Relaxed point defects in Ga7AlP8 (F-43m)

Each is one defect in a periodic cell, named by the atoms that it adds and removes. Nearby atoms may have rearranged, and its site needn't be the most stable one. Unless it was free, the lattice is the bulk crystal's, which may come from another functional.

Ni in place of one Ga atom (Al4Ga27NiP32, charge +1, atomic moments summing to 1.5 μB), loosely relaxed in r2SCAN:
64
Lattice="0 10.912 0 -10.912 0 0 0 0 10.912" pbc="T T T"
Al -0.014 5.452 0.003
Ga -2.709 8.203 0.004
Al -5.461 10.898 0.004
Ni -0.022 10.891 0.032
P -1.319 1.307 1.274
P -9.606 9.593 1.274
P -6.826 1.362 1.353
P -9.551 4.087 1.353
P -4.091 4.089 1.365
P -6.823 6.821 1.365
P -1.366 6.823 1.364
P -4.089 9.547 1.364
Ga -8.199 0.02 2.703
Ga -2.709 0.008 2.701
Ga -10.892 2.713 2.703
Ga -5.458 2.732 2.725
Ga -8.18 5.455 2.725
Ga -2.73 5.466 2.729
Ga -10.905 8.203 2.701
Ga -5.446 8.183 2.729
P -9.566 1.346 4.088
P -4.088 1.362 4.079
P -6.83 4.083 4.09
P -1.37 4.08 4.076
P -9.551 6.824 4.079
P -4.096 6.817 4.102
P -6.832 9.542 4.077
P -1.361 9.551 4.072
Ga -2.716 8.196 5.444
Ga -5.457 0.017 5.459
Ga -8.189 2.723 5.452
Ga -2.728 2.731 5.454
Ga -10.896 5.455 5.459
Al -5.461 5.452 5.456
Ga -8.181 8.184 5.453
Al -0.013 10.899 5.457
P -6.841 1.357 6.83
P -1.361 1.366 6.817
P -9.556 4.071 6.83
P -4.096 4.089 6.817
P -6.823 6.817 6.817
P -1.364 6.837 6.828
P -4.076 9.549 6.828
P -9.546 9.551 6.817
Ga -8.211 0.001 8.214
Ga -2.705 0.037 8.209
Ga -10.911 2.701 8.214
Ga -5.462 2.73 8.176
Ga -8.182 5.45 8.176
Ga -2.726 5.462 8.174
Ga -10.875 8.207 8.209
Ga -5.451 8.187 8.175
P -6.836 4.076 9.544
P -1.369 4.092 9.539
P -4.082 6.83 9.542
P -6.821 9.543 9.539
P -9.654 1.258 9.641
P -4.111 1.361 9.554
P -9.55 6.801 9.554
P -1.298 9.614 9.614
Ga -8.21 2.702 10.903
Ga -2.723 2.73 10.895
Ga -5.457 5.455 10.898
Ga -8.183 8.189 10.895

Ni in place of one Ga atom (Al4Ga27NiP32, charge +3), loosely relaxed in r2SCAN:
64
Lattice="0 10.912 0 -10.912 0 0 0 0 10.912" pbc="T T T"
Ga -8.18 2.732 0.047
Al -0.003 5.456 0.012
Ga -2.737 8.176 0.006
Al -5.457 10.908 0.012
P -1.269 1.308 1.235
P -9.605 9.642 1.237
P -6.81 1.367 1.373
P -9.546 4.102 1.374
P -4.082 4.085 1.369
P -6.827 6.83 1.37
P -1.37 6.822 1.352
P -4.09 9.543 1.353
Ga -8.193 0.038 2.707
Ga -10.875 2.719 2.708
Ga -5.443 2.739 2.736
Ga -8.174 5.469 2.736
Ga -2.722 5.469 2.732
Ga -5.443 8.191 2.732
Ga -0.018 8.216 2.69
Ga -2.695 10.894 2.691
P -9.565 1.347 4.097
P -4.069 1.356 4.07
P -6.827 4.085 4.09
P -1.369 4.074 4.077
P -9.556 6.843 4.07
P -4.102 6.811 4.093
P -6.839 9.543 4.077
P -1.361 9.55 4.076
Ga -5.46 0.018 5.45
Ga -10.894 5.452 5.45
Ga -2.727 8.185 5.437
Ga -8.182 2.731 5.452
Ga -2.724 2.727 5.454
Al -5.461 5.451 5.454
Ga -8.185 8.188 5.454
Al -0.007 10.906 5.466
P -6.853 1.359 6.84
P -1.369 1.352 6.834
P -9.554 4.06 6.84
P -4.097 4.082 6.815
P -6.829 6.815 6.816
P -1.373 6.828 6.817
P -9.56 9.544 6.833
P -4.084 9.54 6.818
Ga -2.732 0.029 8.198
Ga -5.458 2.732 8.172
Ga -0.026 2.704 8.222
Ga -8.179 5.453 8.172
Ga -2.727 5.455 8.161
Ga -10.883 8.18 8.197
Ga -5.458 8.186 8.162
Ga -8.208 10.885 8.221
P -6.843 4.068 9.549
P -1.366 4.105 9.547
P -4.095 6.818 9.533
P -6.809 9.545 9.549
P -4.113 1.363 9.557
P -9.55 6.799 9.555
P -1.315 9.596 9.633
P -9.64 1.273 9.719
Ga -2.722 2.738 10.865
Ga -5.455 5.457 10.888
Ga -8.177 8.188 10.866
Ni -0.039 10.873 10.896

Ni in place of one Ga atom (Al4Ga27NiP32, charge -3), relaxed in r2SCAN:
64
Lattice="0 10.912 0 -10.912 0 0 0 0 10.912" pbc="T T T"
Ga -2.674 2.671 0.049
Ga -8.228 8.226 0.049
P -1.249 1.265 1.249
P -9.636 9.652 1.247
P -1.346 6.843 1.344
P -4.059 9.552 1.346
P -6.831 1.35 1.357
P -9.545 4.071 1.358
P -4.079 4.093 1.355
P -6.805 6.817 1.351
Ga -2.657 0.066 2.656
Ga -5.451 2.715 2.708
Ga -0.05 2.671 2.674
Ga -8.179 5.446 2.71
Ga -2.704 5.473 2.704
Ga -10.832 8.242 2.656
Ga -5.431 8.193 2.704
Ga -8.23 10.845 2.676
P -9.553 1.346 4.078
P -4.08 1.358 4.08
P -6.817 4.077 4.087
P -1.355 4.092 4.079
P -9.539 6.817 4.079
P -4.086 6.813 4.086
P -6.805 9.544 4.082
P -1.347 9.552 4.057
Ga -5.448 0.009 5.447
Ga -8.193 2.707 5.449
Ga -10.891 5.449 5.444
Ga -2.704 8.194 5.43
Ga -2.709 2.715 5.451
Al -5.453 5.445 5.452
Ga -8.181 8.187 5.45
Al 0.001 10.899 5.456
P -6.826 1.347 6.825
P -1.358 1.35 6.831
P -9.554 4.074 6.824
P -4.088 4.078 6.817
P -6.819 6.808 6.818
P -1.352 6.817 6.804
P -9.544 9.541 6.828
P -4.083 9.544 6.804
Ga -8.243 0.052 8.242
Ga -10.847 2.657 8.242
Ga -5.45 2.708 8.192
Ga -8.193 5.448 8.192
Ga -2.711 5.446 8.178
Ga -5.451 8.186 8.18
Ga -0.05 8.225 8.227
Ga -2.677 10.844 8.23
P -1.358 4.071 9.545
P -4.08 6.816 9.538
P -6.828 9.541 9.543
P -4.079 1.346 9.553
P -6.825 4.074 9.553
P -9.553 6.821 9.553
P -1.247 9.651 9.636
P -9.669 1.232 9.668
Ga -8.242 2.657 10.847
Ga -2.658 8.242 10.832
Ga -5.445 5.449 10.891
Al 0.001 5.443 10.911
Ni -10.91 10.902 10.909
Al -5.457 10.899 10.911

Ni in place of one Ga atom (Al4Ga27NiP32, charge -2, atomic moments summing to 0.8 μB), loosely relaxed in r2SCAN:
64
Lattice="0 10.912 0 -10.912 0 0 0 0 10.912" pbc="T T T"
Ni -10.877 0.034 0.039
Ga -2.709 2.701 0.033
Al -0.012 5.448 -0.001
Ga -8.21 8.204 0.035
Al -5.464 10.9 -0.001
P -1.325 1.282 1.259
P -9.63 9.588 1.26
P -6.835 1.358 1.352
P -9.555 4.077 1.352
P -4.098 4.095 1.36
P -6.816 6.814 1.361
P -1.364 6.828 1.361
P -4.085 9.548 1.362
Ga -2.694 0.045 2.682
Ga -5.466 2.721 2.716
Ga -0.045 2.678 2.666
Ga -8.191 5.446 2.717
Ga -2.727 5.465 2.72
Ga -10.867 8.218 2.682
Ga -5.447 8.184 2.721
Ga -8.233 10.867 2.667
P -9.57 1.342 4.068
P -4.097 1.362 4.086
P -6.83 4.082 4.091
P -1.365 4.085 4.08
P -9.551 6.815 4.087
P -4.09 6.821 4.106
P -6.828 9.547 4.08
P -1.356 9.556 4.068
Ga -8.206 2.707 5.438
Ga -2.709 8.203 5.447
Ga -5.456 0.007 5.452
Ga -2.726 2.721 5.455
Ga -10.905 5.455 5.452
Al -5.462 5.45 5.456
Ga -8.191 8.186 5.455
Al -0.009 10.903 5.462
P -6.834 1.354 6.814
P -1.367 1.362 6.83
P -9.559 4.078 6.815
P -4.092 4.093 6.821
P -6.82 6.821 6.822
P -1.351 6.838 6.827
P -9.55 9.546 6.83
P -4.075 9.56 6.827
Ga -8.224 0.041 8.223
Ga -10.872 2.689 8.223
Ga -5.463 2.718 8.178
Ga -8.194 5.45 8.178
Ga -2.718 5.462 8.183
Ga -5.45 8.195 8.184
Ga -0.023 8.234 8.251
Ga -2.679 10.89 8.251
P -6.828 4.084 9.545
P -1.37 4.082 9.544
P -6.832 9.542 9.544
P -9.642 1.271 9.618
P -4.103 1.364 9.555
P -9.548 6.81 9.555
P -4.082 6.831 9.55
P -1.254 9.659 9.671
Ga -8.231 2.682 10.858
Ga -5.455 5.457 10.901
Ga -2.679 8.234 10.874

Ni in place of one Ga atom (Al4Ga27NiP32, atomic moments summing to 2.2 μB), loosely relaxed in r2SCAN:
64
Lattice="0 10.912 0 -10.912 0 0 0 0 10.912" pbc="T T T"
Al -0.009 5.45 0.005
Al -5.462 10.903 0.005
Ni -0.026 10.886 0.02
P -1.304 1.319 1.3
P -9.593 9.609 1.3
P -6.822 1.365 1.36
P -9.547 4.091 1.361
P -4.083 4.086 1.361
P -6.826 6.829 1.361
P -1.36 6.832 1.358
P -4.08 9.552 1.358
Ga -8.201 0.009 2.708
Ga -2.706 0.016 2.705
Ga -10.903 2.711 2.708
Ga -5.457 2.732 2.723
Ga -8.18 5.456 2.723
Ga -2.724 5.468 2.719
Ga -10.896 8.207 2.704
Ga -5.445 8.188 2.719
P -9.558 1.354 4.097
P -4.09 1.366 4.085
P -6.824 4.088 4.092
P -1.366 4.086 4.078
P -9.547 6.823 4.085
P -4.097 6.815 4.092
P -6.826 9.546 4.078
P -1.362 9.55 4.078
Ga -2.725 8.188 5.441
Ga -5.462 0.008 5.456
Ga -8.188 2.724 5.455
Ga -2.727 2.731 5.452
Ga -10.905 5.451 5.456
Al -5.461 5.452 5.456
Ga -8.181 8.185 5.452
Al -0.009 10.903 5.459
P -6.836 1.359 6.832
P -1.365 1.365 6.818
P -9.553 4.076 6.832
P -4.098 4.088 6.819
P -6.825 6.814 6.819
P -1.366 6.828 6.821
P -9.547 9.547 6.818
P -4.084 9.546 6.821
Ga -8.215 0.004 8.212
Ga -2.712 0.008 8.196
Ga -10.908 2.698 8.212
Ga -5.459 2.724 8.184
Ga -8.189 5.453 8.184
Ga -2.729 5.455 8.175
Ga -10.904 8.2 8.196
Ga -5.457 8.184 8.175
P -6.836 4.077 9.548
P -1.365 4.092 9.542
P -4.089 6.824 9.543
P -6.821 9.547 9.542
P -9.64 1.272 9.637
P -4.101 1.354 9.554
P -9.558 6.812 9.554
P -1.305 9.607 9.587
Ga -8.215 2.698 10.903
Ga -2.711 2.711 10.898
Ga -5.46 5.452 10.901
Ga -8.201 8.201 10.898
Ga -2.706 8.206 10.893

Ni in place of one Ga atom (Al4Ga27NiP32, charge +2, atomic moments summing to 0.8 μB), loosely relaxed in r2SCAN:
64
Lattice="0 10.912 0 -10.912 0 0 0 0 10.912" pbc="T T T"
Al -0.011 5.453 0.003
Ga -2.71 8.203 0
Al -5.46 10.901 0.003
Ni -0.022 10.89 0.006
P -1.287 1.277 1.286
P -9.636 9.625 1.288
P -6.824 1.366 1.351
P -9.547 4.089 1.352
P -4.077 4.081 1.357
P -6.83 6.836 1.357
P -1.365 6.825 1.355
P -4.087 9.548 1.355
Ga -8.198 0.038 2.704
Ga -10.875 2.714 2.704
Ga -5.451 2.735 2.716
Ga -8.177 5.461 2.716
Ga -2.725 5.468 2.717
Ga -5.445 8.188 2.717
Ga -0.014 8.203 2.704
Ga -2.709 10.899 2.705
P -9.557 1.356 4.1
P -4.081 1.364 4.071
P -6.824 4.089 4.079
P -1.367 4.082 4.069
P -9.55 6.831 4.071
P -4.101 6.812 4.088
P -6.831 9.545 4.07
P -1.366 9.546 4.083
Ga -5.457 0.023 5.447
Ga -8.175 2.737 5.45
Ga -2.724 2.735 5.443
Ga -10.89 5.456 5.448
Al -5.459 5.454 5.449
Ga -8.179 8.187 5.443
Ga -2.728 8.185 5.438
Al -0.012 10.901 5.451
P -6.835 1.362 6.828
P -1.359 1.366 6.814
P -9.55 4.076 6.828
P -4.091 4.088 6.812
P -6.824 6.822 6.813
P -1.368 6.833 6.821
P -4.08 9.545 6.821
P -9.546 9.553 6.813
Ga -2.71 0.037 8.186
Ga -5.456 2.735 8.169
Ga -0.001 2.707 8.2
Ga -8.177 5.456 8.169
Ga -2.726 5.459 8.169
Ga -10.875 8.203 8.186
Ga -5.453 8.187 8.169
Ga -8.204 10.91 8.199
P -4.105 1.354 9.55
P -6.835 4.077 9.54
P -1.361 4.09 9.539
P -9.559 6.808 9.549
P -4.081 6.832 9.539
P -6.823 9.55 9.54
P -9.653 1.259 9.646
P -1.295 9.618 9.617
Ga -8.206 2.708 10.903
Ga -2.706 2.712 10.87
Ga -5.456 5.456 10.882
Ga -8.202 8.206 10.871

V in place of one Ga atom (Al4Ga27P32V, charge +2), relaxed in r2SCAN:
64
Lattice="0 10.912 0 -10.912 0 0 0 0 10.912" pbc="T T T"
Ga -8.159 2.754 0.045
Al -0.008 5.454 0.003
Ga -2.751 8.162 0.026
Al -5.459 10.903 0.002
V -0.029 10.883 0.027
P -1.335 1.36 1.334
P -9.552 9.577 1.334
P -6.807 1.363 1.364
P -9.55 4.104 1.365
P -4.09 4.093 1.368
P -6.819 6.822 1.368
P -1.368 6.812 1.362
P -4.099 9.545 1.362
Ga -5.454 2.742 2.729
Ga -8.171 5.458 2.728
Ga -2.737 5.465 2.732
Ga -5.447 8.176 2.732
Ga -0.031 8.161 2.746
Ga -2.75 10.882 2.745
Ga -8.156 0.044 2.755
Ga -10.869 2.755 2.755
P -9.555 1.356 4.107
P -4.092 1.373 4.087
P -6.82 4.093 4.089
P -1.372 4.093 4.085
P -9.539 6.82 4.087
P -4.103 6.809 4.097
P -6.819 9.54 4.085
P -1.367 9.544 4.095
Ga -8.178 2.735 5.446
Ga -2.733 2.742 5.45
Ga -8.17 8.179 5.45
Ga -2.737 8.175 5.442
Ga -5.457 0.003 5.452
Ga -10.909 5.455 5.452
Al -5.462 5.45 5.458
Al -0.01 10.903 5.456
P -6.832 1.374 6.826
P -1.371 1.363 6.805
P -9.539 4.081 6.827
P -4.094 4.092 6.815
P -6.82 6.819 6.816
P -1.372 6.822 6.813
P -9.549 9.542 6.804
P -4.09 9.54 6.813
Ga -2.759 0.041 8.154
Ga -5.45 2.734 8.174
Ga -0.047 2.752 8.155
Ga -8.178 5.462 8.174
Ga -2.733 5.458 8.166
Ga -10.872 8.154 8.153
Ga -5.454 8.179 8.166
Ga -8.16 10.865 8.154
P -6.831 4.08 9.535
P -1.369 4.104 9.543
P -4.093 6.819 9.534
P -6.81 9.542 9.543
P -1.336 9.576 9.55
P -9.625 1.287 9.623
P -4.108 1.358 9.551
P -9.555 6.804 9.55
Ga -2.756 2.756 10.866
Ga -5.457 5.455 10.905
Ga -8.158 8.155 10.867

V in place of one Ga atom (Al4Ga27P32V, atomic moments summing to 1.8 μB), relaxed in r2SCAN:
64
Lattice="0 10.912 0 -10.912 0 0 0 0 10.912" pbc="T T T"
Al -10.909 5.449 0.006
Al -5.462 10.908 0.001
P -1.374 1.356 1.34
P -6.815 1.371 1.359
P -9.552 4.081 1.374
P -4.091 4.097 1.357
P -6.815 6.821 1.355
P -1.359 6.826 1.359
P -9.543 9.547 1.356
P -4.095 9.543 1.355
Ga -5.45 2.733 2.722
Ga -8.179 5.463 2.72
Ga -2.735 5.474 2.717
Ga -10.906 8.188 2.723
Ga -5.452 8.18 2.722
Ga -8.169 10.906 2.716
Ga -2.735 10.903 2.719
V -0.019 2.701 2.753
P -9.526 1.349 4.105
P -4.089 1.366 4.087
P -6.815 4.097 4.084
P -1.373 4.113 4.098
P -9.543 6.825 4.089
P -4.098 6.822 4.098
P -6.808 9.547 4.091
P -1.359 9.551 4.087
Ga -2.723 8.19 5.446
Ga -5.446 0.003 5.452
Ga -8.168 2.739 5.459
Ga -2.735 2.734 5.462
Ga -10.902 5.47 5.46
Al -5.46 5.455 5.457
Ga -8.178 8.188 5.451
Al -10.904 10.897 5.467
P -6.81 1.364 6.821
P -1.357 1.367 6.813
P -9.542 4.098 6.819
P -4.094 4.099 6.822
P -6.819 6.824 6.818
P -1.364 6.828 6.82
P -9.539 9.539 6.828
P -4.086 9.549 6.817
Ga -8.177 0.001 8.18
Ga -2.723 0.009 8.175
Ga -10.907 2.732 8.178
Ga -5.451 2.732 8.186
Ga -8.18 5.464 8.184
Ga -2.723 5.459 8.179
Ga -10.903 8.179 8.188
Ga -5.451 8.187 8.177
P -9.543 1.365 9.54
P -4.099 1.355 9.546
P -6.817 4.097 9.545
P -1.358 4.097 9.54
P -4.087 6.825 9.543
P -6.817 9.546 9.542
P -1.365 9.547 9.537
P -9.55 6.812 9.554
Ga -8.18 2.733 10.904
Ga -2.735 2.737 10.891
Ga -5.451 5.461 10.903
Ga -8.181 8.182 10.902
Ga -2.722 8.187 10.907
Ga -10.902 10.907 10.896

V in place of one Ga atom (Al4Ga27P32V, charge -2, atomic moments summing to 2.7 μB), relaxed in r2SCAN:
64
Lattice="0 10.912 0 -10.912 0 0 0 0 10.912" pbc="T T T"
Ga -2.705 2.695 0.015
Al -10.891 5.453 -0.001
Ga -5.443 5.45 0.005
Ga -8.187 8.181 0.003
Ga -2.724 8.184 0
Al -5.472 10.909 0.013
P -9.502 4.143 1.312
P -1.344 1.348 1.367
P -6.841 1.369 1.361
P -4.079 4.088 1.367
P -6.798 6.832 1.36
P -1.36 6.817 1.362
P -4.098 9.543 1.353
P -9.547 9.559 1.356
Ga -2.711 0.011 2.694
Ga -5.458 2.728 2.725
V -10.86 2.753 2.7
Ga -8.196 5.471 2.7
Ga -10.906 8.191 2.724
Ga -5.436 8.181 2.72
Ga -8.207 0.013 2.761
Ga -2.705 5.439 2.76
P -9.578 1.333 4.122
P -4.073 1.372 4.083
P -6.841 4.092 4.084
P -1.343 4.087 4.107
P -9.547 6.825 4.095
P -4.103 6.808 4.097
P -6.796 9.545 4.085
P -1.369 9.551 4.087
Ga -5.438 0.014 5.441
Ga -8.208 2.694 5.441
Ga -2.711 2.76 5.443
Ga -0.024 5.458 5.446
Ga -8.183 8.193 5.449
Ga -2.733 8.184 5.447
Al -5.472 5.44 5.456
Al -10.905 10.901 5.464
P -6.795 1.37 6.82
P -1.37 1.365 6.814
P -9.547 4.098 6.808
P -4.098 4.101 6.823
P -6.823 6.821 6.818
P -1.365 6.839 6.826
P -9.548 9.538 6.828
P -4.096 9.554 6.812
Ga -8.183 0.006 8.172
Ga -2.734 0.006 8.183
Ga -10.906 2.729 8.174
Ga -5.436 2.734 8.186
Ga -8.188 5.451 8.185
Ga -2.723 5.455 8.181
Ga -10.899 8.18 8.188
Ga -5.452 8.184 8.181
P -9.547 1.36 9.541
P -6.798 4.096 9.535
P -1.36 4.091 9.548
P -9.548 6.823 9.544
P -4.089 6.818 9.547
P -6.823 9.548 9.543
P -1.366 9.539 9.528
P -4.103 1.357 9.559
Ga -0.024 0.008 10.908
Ga -8.197 2.755 10.895

V in place of one Ga atom (Al4Ga27P32V, charge -4, atomic moments summing to 2.7 μB), relaxed in r2SCAN:
64
Lattice="0 10.912 0 -10.912 0 0 0 0 10.912" pbc="T T T"
Ga -0.03 0.017 0.015
Ga -2.711 2.691 0.013
Ga -8.192 2.761 0.015
Al -10.876 5.423 0.031
Ga -5.44 5.448 0.007
Ga -8.197 8.178 0.003
Ga -2.724 8.176 0.006
Al -5.456 10.899 0.002
P -9.513 4.114 1.341
P -4.104 9.535 1.344
P -6.813 1.362 1.354
P -1.369 1.355 1.37
P -4.073 4.095 1.359
P -6.799 6.832 1.356
P -1.347 6.812 1.361
P -9.547 9.564 1.352
Ga -2.726 0.001 2.692
Ga -5.441 2.729 2.725
V -10.899 2.751 2.704
Ga -8.192 5.439 2.693
Ga -10.9 8.19 2.724
Ga -5.446 8.18 2.715
Ga -8.203 0.016 2.759
Ga -2.712 5.441 2.763
P -9.554 1.357 4.097
P -4.074 1.368 4.086
P -6.813 4.099 4.091
P -1.369 4.084 4.099
P -9.549 6.812 4.082
P -4.109 6.831 4.093
P -6.797 9.544 4.086
P -1.357 9.56 4.086
Al -10.886 0.015 5.438
Ga -8.204 2.696 5.439
Ga -0.03 5.439 5.438
Ga -8.2 8.185 5.449
Ga -5.437 0.004 5.451
Ga -2.726 2.76 5.453
Al -5.456 5.451 5.465
Ga -2.734 8.19 5.451
P -6.796 1.368 6.821
P -1.358 1.366 6.806
P -9.547 4.102 6.804
P -4.104 4.11 6.83
P -6.821 6.825 6.818
P -1.359 6.841 6.821
P -9.555 9.555 6.81
P -4.092 9.553 6.813
Ga -8.201 0.006 8.18
Ga -2.734 0.002 8.178
Ga -10.901 2.73 8.178
Ga -5.445 2.739 8.184
Ga -8.198 5.45 8.191
Ga -2.723 5.448 8.189
Ga -10.893 8.186 8.18
Ga -5.444 8.181 8.186
P -4.109 1.36 9.535
P -6.799 4.097 9.534
P -9.565 6.824 9.543
P -4.086 6.821 9.544
P -6.821 9.55 9.539
P -1.359 9.543 9.527
P -9.549 1.372 9.554
P -1.347 4.093 9.554

V in place of one Ga atom (Al4Ga27P32V, charge -3, atomic moments summing to 3 μB), relaxed in r2SCAN:
64
Lattice="0 10.912 0 -10.912 0 0 0 0 10.912" pbc="T T T"
Ga -0.032 0.022 0.018
Ga -2.715 2.695 0.009
Ga -8.192 2.765 0.014
Al -10.885 5.424 0.03
Ga -5.449 5.452 0.002
Ga -8.197 8.181 0.002
Al -5.459 10.903 0
P -9.523 4.104 1.35
P -4.097 9.536 1.348
P -6.817 1.363 1.355
P -1.371 1.369 1.368
P -4.077 4.095 1.359
P -6.806 6.831 1.358
P -1.358 6.814 1.362
P -9.544 9.564 1.36
Ga -2.717 0.015 2.69
V -10.882 2.724 2.733
Ga -5.447 2.729 2.724
Ga -8.192 5.44 2.689
Ga -10.906 8.189 2.724
Ga -5.447 8.181 2.713
Ga -8.188 0.015 2.756
Ga -2.716 5.446 2.76
P -9.526 1.33 4.123
P -4.074 1.366 4.089
P -6.817 4.099 4.091
P -1.373 4.088 4.086
P -9.545 6.81 4.086
P -4.105 6.832 4.097
P -6.796 9.539 4.084
P -1.362 9.564 4.083
Al -10.894 0.012 5.441
Ga -5.444 0.005 5.449
Ga -8.189 2.698 5.438
Ga -2.718 2.764 5.439
Ga -0.032 5.436 5.433
Ga -8.195 8.189 5.445
Ga -2.727 8.195 5.445
Al -5.459 5.454 5.462
P -6.795 1.37 6.826
P -1.362 1.371 6.802
P -9.544 4.093 6.803
P -4.098 4.106 6.83
P -6.828 6.823 6.817
P -1.358 6.839 6.818
P -9.555 9.546 6.819
P -4.089 9.552 6.815
Ga -8.194 0.008 8.176
Ga -2.727 0.008 8.172
Ga -10.906 2.729 8.178
Ga -5.446 2.741 8.186
Ga -8.198 5.451 8.186
Ga -2.718 5.455 8.182
Ga -10.898 8.182 8.185
Ga -5.454 8.184 8.181
P -4.104 1.357 9.535
P -6.806 4.097 9.534
P -9.563 6.817 9.55
P -4.086 6.821 9.545
P -6.827 9.549 9.542
P -1.358 9.548 9.528
P -9.545 1.368 9.556
P -1.358 4.092 9.553
Ga -2.719 8.183 10.91

V in place of one Ga atom (Al4Ga27P32V, charge -1, atomic moments summing to 2.3 μB), relaxed in r2SCAN:
64
Lattice="0 10.912 0 -10.912 0 0 0 0 10.912" pbc="T T T"
Ga -0.022 0.014 0.015
Ga -2.714 2.703 0.012
Ga -5.448 5.454 -0.001
Ga -2.724 8.182 0.002
Al -5.465 10.908 0.009
P -9.469 4.176 1.278
P -6.826 1.365 1.364
P -1.359 1.369 1.398
P -4.085 4.092 1.363
P -6.799 6.839 1.354
P -1.364 6.815 1.364
P -4.095 9.541 1.356
P -9.546 9.552 1.361
Ga -2.725 0.001 2.709
Ga -5.452 2.729 2.725
V -10.828 2.776 2.679
Ga -8.16 5.48 2.712
Ga -10.909 8.184 2.724
Ga -5.443 8.189 2.724
Ga -8.198 0.012 2.75
Ga -2.714 5.442 2.751
P -9.581 1.334 4.12
P -4.087 1.362 4.092
P -6.826 4.089 4.089
P -1.359 4.057 4.085
P -9.548 6.814 4.092
P -4.102 6.814 4.097
P -6.814 9.544 4.09
P -1.368 9.544 4.089
Ga -8.198 2.704 5.443
Ga -0.022 5.439 5.441
Ga -2.728 8.18 5.448
Ga -5.452 0.004 5.45
Ga -2.725 2.745 5.453
Al -5.465 5.446 5.458
Ga -8.187 8.185 5.451
Al -0.005 10.898 5.468
P -6.814 1.364 6.822
P -1.369 1.365 6.822
P -9.546 4.093 6.815
P -4.096 4.098 6.825
P -6.822 6.821 6.816
P -1.365 6.821 6.819
P -9.546 9.54 6.826
P -4.09 9.548 6.818
Ga -8.187 0.002 8.181
Ga -2.728 0.006 8.186
Ga -10.909 2.729 8.182
Ga -5.443 2.73 8.177
Ga -8.188 5.459 8.181
Ga -2.724 5.452 8.184
Ga -10.909 8.189 8.177
Ga -5.456 8.185 8.18
P -6.799 4.1 9.526
P -9.554 6.833 9.533
P -4.089 6.82 9.546
P -6.822 9.549 9.545
P -1.364 9.547 9.545
P -9.547 1.362 9.552
P -4.102 1.357 9.553
P -1.364 4.09 9.551
Ga -8.16 2.741 10.886
Al -10.905 5.471 10.895
Ga -8.189 8.185 10.907

V in place of one Ga atom (Al4Ga27P32V, charge +1, atomic moments summing to 1 μB), relaxed in r2SCAN:
64
Lattice="0 10.912 0 -10.912 0 0 0 0 10.912" pbc="T T T"
Al -0.014 5.444 0.01
P -6.805 1.366 1.355
P -1.372 1.379 1.366
P -9.555 4.038 1.417
P -4.098 4.099 1.356
P -6.824 6.817 1.354
P -1.358 6.829 1.359
P -9.545 9.543 1.359
P -4.093 9.541 1.354
Ga -5.45 2.732 2.722
Ga -8.169 5.474 2.747
Ga -2.747 5.486 2.7
Ga -10.911 8.19 2.724
Ga -5.454 8.178 2.721
Ga -8.15 10.891 2.694
Ga -2.748 10.892 2.738
V -0.025 2.7 2.755
P -9.508 1.388 4.066
P -4.096 1.366 4.088
P -6.805 4.098 4.088
P -1.372 4.089 4.076
P -9.545 6.834 4.09
P -4.096 6.822 4.1
P -6.809 9.546 4.094
P -1.359 9.55 4.086
Ga -2.725 8.191 5.449
Al -0.006 0 5.453
Ga -2.748 2.715 5.474
Ga -8.151 2.76 5.474
Ga -10.881 5.474 5.462
Al -5.457 5.462 5.465
Ga -8.175 8.191 5.456
Ga -5.445 10.911 5.456
P -6.81 1.36 6.819
P -1.359 1.367 6.816
P -9.545 4.095 6.824
P -4.093 4.1 6.824
P -6.82 6.827 6.821
P -1.365 6.821 6.812
P -4.085 9.548 6.818
P -9.542 9.553 6.813
Ga -2.725 0.005 8.175
Ga -5.453 2.733 8.188
Ga 0.001 2.73 8.176
Ga -8.182 5.469 8.183
Ga -2.723 5.463 8.18
Ga -10.902 8.183 8.183
Ga -5.451 8.189 8.177
Ga -8.175 10.91 8.175
P -9.545 1.364 9.532
P -4.096 1.354 9.545
P -6.824 4.1 9.548
P -1.357 4.094 9.537
P -4.088 6.825 9.541
P -6.821 9.544 9.539
P -1.365 9.554 9.545
P -9.552 6.803 9.563
Ga -8.169 2.707 10.892
Ga -2.747 2.755 10.881
Ga -5.455 5.468 10.898
Ga -8.182 8.183 10.898
Ga -2.723 8.186 10.903
Ga -10.882 10.904 10.892
Al -5.457 10.901 10.904
